Relaxed structures: BaAgF5

One point defect at a time was put into BaAgF5: F vacancy (site 2 of 5); F vacancy (site 3 of 5). The perfect cell has 28 atoms. Its lattice was held, and the atoms relaxed.

BaAgF5 (P-1), relaxed in PBEsol:
{"group": "P-1", "cell": {"a": 4.356, "b": 6.899, "c": 7.725, "alpha": 89.62, "beta": 78.24, "gamma": 78.31}, "sites": [["Ag", "2i", 0.0147, 0.8085, 0.682], ["Ba", "2i", 0.4037, 0.305, 0.8339], ["F", "2i", 0.0495, 0.4594, 0.3076], ["F", "2i", 0.0582, 0.0823, 0.6731], ["F", "2i", 0.1829, 0.6567, 0.9843], ["F", "2i", 0.3841, 0.103, 0.1534], ["F", "2i", 0.4177, 0.7254, 0.5225]]}

BaAgF5 (P-1), relaxed in r2SCAN+D3(BJ):
{"group": "P-1", "cell": {"a": 4.333, "b": 6.788, "c": 7.633, "alpha": 88.44, "beta": 78.69, "gamma": 79.36}, "sites": [["Ag", "2i", 0.0031, 0.8081, 0.6826], ["Ba", "2i", 0.4137, 0.3101, 0.8272], ["F", "2i", 0.059, 0.0859, 0.6672], ["F", "2i", 0.0743, 0.4639, 0.3061], ["F", "2i", 0.1694, 0.6656, 0.9781], ["F", "2i", 0.3981, 0.101, 0.159], ["F", "2i", 0.4131, 0.7202, 0.5333]]}

A neutral F vacancy (site 2 of 5) in BaAgF5 (P-1), 28-atom cell, spin-polarized, relaxed in r2SCAN:
27
Lattice="2.7583 -0.4108 6.8408 -0.7776 7.641 0.0022 -8.6638 0.8519 -0.3725" pbc="T T T"
F -5.309 5.516 0.317
F -6.309 1.875 0.434
F -2.093 1.162 0.54
F -0.753 4.929 0.617
Ag -4.8 2.881 1.075
Ag -0.627 2.451 1.322
F -3.273 3.858 1.687
Ba -7.237 7.068 1.797
Ba -2.914 6.561 1.991
F -4.171 0.552 2.118
F 0.202 0.187 2.264
F -5.588 2.895 2.839
F -1.296 2.416 3.221
F -5.468 5.761 3.387
F -1.029 5.307 3.568
F -6.898 8.007 4.184
F -2.582 7.516 4.428
Ba -3.785 1.619 4.503
F -3.38 4.334 4.631
Ba 0.523 1.096 4.785
F 1.05 3.752 4.862
Ag -6.131 5.592 5.2
Ag -1.822 5.188 5.341
F -5.763 2.955 5.91
F -4.731 6.715 5.885
F -1.435 2.556 6.08
F -0.289 6.075 6.066

A neutral F vacancy (site 2 of 5) in BaAgF5 (P-1), 28-atom cell, spin-polarized, relaxed in PBEsol:
27
Lattice="2.6898 -0.4983 6.8488 -0.7971 7.6836 -0.0774 -8.6614 0.8829 -0.2962" pbc="T T T"
F -5.323 5.595 0.293
F -2.115 1.172 0.545
F -6.253 1.864 0.503
F -0.702 4.938 0.595
Ag -4.75 2.922 1.074
Ag -0.629 2.435 1.312
F -3.24 3.964 1.601
Ba -7.227 7.164 1.766
Ba -2.91 6.627 1.923
F -4.136 0.486 2.218
F 0.203 0.119 2.293
F -5.45 2.922 2.859
F -1.289 2.373 3.197
F -5.675 5.75 3.419
F -1.17 5.287 3.548
F -7.001 8.118 4.11
F -2.692 7.542 4.343
Ba -3.869 1.552 4.577
F -3.478 4.259 4.657
Ba 0.415 1.013 4.801
F 0.961 3.616 4.923
Ag -1.931 5.163 5.322
Ag -6.229 5.549 5.252
F -4.848 6.735 5.868
F -5.819 2.865 6.006
F -0.398 6.085 6.009
F -1.524 2.487 6.069

A neutral F vacancy (site 2 of 5) in BaAgF5 (P-1), 28-atom cell, spin-polarized, relaxed in r2SCAN+D3(BJ):
27
Lattice="2.7549 -0.3985 6.7998 -0.7667 7.594 0.0091 -8.6162 0.8388 -0.3845" pbc="T T T"
F -5.274 5.471 0.324
F -6.301 1.872 0.417
F -2.08 1.158 0.54
F -0.756 4.898 0.618
Ag -4.788 2.86 1.072
Ag -0.61 2.446 1.322
F -3.253 3.81 1.703
Ba -7.2 7.002 1.782
Ba -2.897 6.509 1.981
F -4.159 0.557 2.082
F 0.197 0.199 2.24
F -5.594 2.875 2.829
F -1.279 2.42 3.22
F -5.399 5.718 3.34
F -0.996 5.274 3.533
F -6.831 7.934 4.17
F -2.541 7.469 4.412
Ba -3.745 1.618 4.461
F -3.355 4.32 4.594
Ba 0.546 1.101 4.757
F 1.051 3.753 4.807
Ag -6.078 5.559 5.149
Ag -1.79 5.157 5.306
F -4.671 6.667 5.844
F -5.716 2.951 5.852
F -1.41 2.553 6.041
F -0.254 6.033 6.032
